Relaxed surfaces of Ta3LiS6 (P6322)

Miller indices refer to the conventional cell with roughly a = 5.8 Å, c = 12.8 Å. A slab's termination, or an adsorbate's site, needn't be the most stable one. Unless it was free, the lattice is the bulk crystal's, which may come from another functional.

A (0001) slab with F added as an adsorbate (1 F, 4 Li, 24 S and 12 Ta atoms), relaxed in r2SCAN with the first 27 atoms held:
41
Lattice="5.789 0 0 0 10.0268 0 0 0 27.9664" pbc="T T F"
Li 2.86 8.354 6.542
S 1.917 0.002 7.933
S 4.839 1.671 7.91
S 1.93 3.345 7.941
S 4.834 5.012 7.912
S 1.921 6.679 7.935
S 4.824 8.358 7.901
Ta 5.749 0.002 9.476
Ta 2.937 1.679 9.458
Ta 5.767 3.342 9.466
Ta 2.936 5.006 9.473
Ta 5.749 6.682 9.465
Ta 2.919 8.356 9.506
S 1.916 0.008 11.003
S 4.836 1.674 11.036
S 1.928 3.342 11.009
S 4.833 5.008 11.037
S 1.921 6.675 11.004
S 4.828 8.361 11.037
Li 2.846 1.671 12.727
Li 0.049 6.685 12.74
S 3.856 3.348 14.43
S 3.847 6.687 14.43
S 3.851 10.021 14.429
S 0.974 1.662 14.462
S 0.979 5.022 14.463
S 0.967 8.355 14.458
Ta 2.946 1.678 16.021
Ta 5.743 3.343 15.992
Ta 2.947 5.008 16.01
Ta 5.736 6.69 16.018
Ta 2.935 8.356 16.005
Ta 5.736 10.021 16.001
S 0.973 1.67 17.521
S 0.978 5.012 17.523
S 0.974 8.359 17.52
S 3.851 3.344 17.554
S 3.844 6.687 17.568
S 3.849 10.025 17.566
Li 1.035 3.308 19.722
F 2.653 3.322 19.966

A (0001) slab (4 Li, 24 S and 12 Ta atoms), relaxed in r2SCAN with the first 27 atoms held:
40
Lattice="5.789 0 0 0 10.0268 0 0 0 27.9664" pbc="T T F"
Li 2.86 8.354 6.542
S 1.917 0.002 7.933
S 4.839 1.671 7.91
S 1.93 3.345 7.941
S 4.834 5.012 7.912
S 1.921 6.679 7.935
S 4.824 8.358 7.901
Ta 5.749 0.002 9.476
Ta 2.937 1.679 9.458
Ta 5.767 3.342 9.466
Ta 2.936 5.006 9.473
Ta 5.749 6.682 9.465
Ta 2.919 8.356 9.506
S 1.916 0.008 11.003
S 4.836 1.674 11.036
S 1.928 3.342 11.009
S 4.833 5.008 11.037
S 1.921 6.675 11.004
S 4.828 8.361 11.037
Li 2.846 1.671 12.727
Li 0.049 6.685 12.74
S 3.856 3.348 14.43
S 3.847 6.687 14.43
S 3.851 10.021 14.429
S 0.974 1.662 14.462
S 0.979 5.022 14.463
S 0.967 8.355 14.458
Ta 2.935 1.669 16.002
Ta 5.766 3.343 15.961
Ta 2.935 5.014 15.99
Ta 5.746 6.693 16.008
Ta 2.918 8.355 16.001
Ta 5.746 10.019 15.993
S 0.974 1.665 17.531
S 0.978 5.016 17.533
S 0.965 8.359 17.525
S 3.849 -0.001 17.555
S 3.86 3.344 17.566
S 3.844 6.684 17.557
Li 0.036 3.341 18.924
